Relaxed crystal structures

CoNi2Sn2S2 (C2/m), relaxed in r2SCAN:
{"group": "C2/m", "cell": {"a": 9.374, "b": 5.52, "c": 5.327, "beta": 124.9}, "sites": [["Sn", "2a", 0, 0, 0], ["Co", "2b", 0, 0.5, 0], ["Ni", "4e", 0.25, 0.25, 0], ["Sn", "2d", 0, 0.5, 0.5], ["S", "4i", 0.2193, 0, 0.6584]]}

Ni2SnSe3 (P21), relaxed in r2SCAN:
{"group": "P2_1", "cell": {"a": 5.961, "b": 6.086, "c": 6.083, "beta": 90.35}, "sites": [["Ni", "2a", 0.0128, 0, 0.7447], ["Ni", "2a", 0.5015, 0.4859, 0.7342], ["Sn", "2a", 0.3769, 0.3671, 0.1225], ["Se", "2a", 0.6217, 0.6232, 0.3806], ["Se", "2a", 0.8732, 0.1145, 0.3612], ["Se", "2a", 0.1242, 0.8791, 0.1363]]}

Ni2SnTe3 (P21), relaxed in r2SCAN:
{"group": "P2_1", "cell": {"a": 6.329, "b": 6.363, "c": 6.37, "beta": 90.61}, "sites": [["Ni", "2a", 0.0045, 0, 0.7499], ["Ni", "2a", 0.5008, 0.4971, 0.7453], ["Sn", "2a", 0.368, 0.3647, 0.1138], ["Te", "2a", 0.6292, 0.6308, 0.3812], ["Te", "2a", 0.8641, 0.1332, 0.3782], ["Te", "2a", 0.139, 0.8641, 0.1164]]}

Ni2SnTe2Se (P21), relaxed in r2SCAN:
{"group": "P2_1", "cell": {"a": 6.217, "b": 6.241, "c": 6.256, "beta": 90.23}, "sites": [["Ni", "2a", 0.0129, 0, 0.7472], ["Ni", "2a", 0.502, 0.4874, 0.7345], ["Sn", "2a", 0.3762, 0.3662, 0.1229], ["Se", "2a", 0.6259, 0.6234, 0.3768], ["Te", "2a", 0.8621, 0.1291, 0.3831], ["Te", "2a", 0.1362, 0.8634, 0.1189]]}

UAuSn (P63mc), relaxed in r2SCAN:
{"group": "P6_3mc", "cell": {"a": 4.776, "c": 7.474}, "sites": [["U", "2a", 0, 0, 0], ["Au", "2b", "1/3", "2/3", 0.3173], ["Sn", "2b", "1/3", "2/3", 0.729]]}

MnAu3Pb2Sn2 (P-3m1), relaxed in r2SCAN:
{"group": "P-3m1", "cell": {"a": 4.438, "c": 11.064}, "sites": [["Mn", "1a", 0, 0, 0], ["Au", "1b", 0, 0, 0.5], ["Au", "2c", 0, 0, 0.248], ["Pb", "2d", "1/3", "2/3", 0.125], ["Sn", "2d", "1/3", "2/3", 0.6257]]}

MnAu3Sn4 (P-3m1), relaxed in r2SCAN:
{"group": "P-3m1", "cell": {"a": 4.338, "c": 11.017}, "sites": [["Mn", "1a", 0, 0, 0], ["Au", "1b", 0, 0, 0.5], ["Au", "2c", 0, 0, 0.2424], ["Sn", "2d", "1/3", "2/3", 0.1229], ["Sn", "2d", "1/3", "2/3", 0.6286]]}

MnAg3Sn4 (P-3m1), relaxed in r2SCAN:
{"group": "P-3m1", "cell": {"a": 4.33, "c": 11.132}, "sites": [["Mn", "1a", 0, 0, 0], ["Ag", "1b", 0, 0, 0.5], ["Ag", "2c", 0, 0, 0.2456], ["Sn", "2d", "1/3", "2/3", 0.1173], ["Sn", "2d", "1/3", "2/3", 0.6261]]}

MnAu3Sn4 (Cmce), relaxed in r2SCAN:
{"group": "Cmce", "cell": {"a": 8.732, "b": 14.885, "c": 5.524}, "sites": [["Mn", "4a", 0, 0, 0], ["Au", "4b", 0.5, 0, 0], ["Au", "8c", 0.25, 0.25, 0], ["Sn", "8f", 0, 0.1662, 0.2456], ["Sn", "8e", 0.25, 0.4211, 0.25]]}

MnAu3Sn4 (P3m1), relaxed in r2SCAN:
{"group": "P3m1", "cell": {"a": 4.458, "c": 10.778}, "sites": [["Sn", "1b", "1/3", "2/3", 0], ["Au", "1a", 0, 0, 0.1119], ["Sn", "1c", "2/3", "1/3", 0.2447], ["Au", "1a", 0, 0, 0.38], ["Sn", "1b", "1/3", "2/3", 0.4727], ["Mn", "1a", 0, 0, 0.6349], ["Au", "1b", "1/3", "2/3", 0.7256], ["Sn", "1c", "2/3", "1/3", 0.8119]]}

MnAu3Sn4 (P63mc), relaxed in r2SCAN:
{"group": "P6_3mc", "cell": {"a": 4.566, "c": 20.535}, "sites": [["Mn", "2b", "1/3", "2/3", 0], ["Au", "2a", 0, 0, 0.0456], ["Au", "2b", "1/3", "2/3", 0.7266], ["Au", "2b", "1/3", "2/3", 0.8668], ["Sn", "2a", 0, 0, 0.1846], ["Sn", "2a", 0, 0, 0.4126], ["Sn", "2b", "1/3", "2/3", 0.2995], ["Sn", "2b", "1/3", "2/3", 0.5846]]}
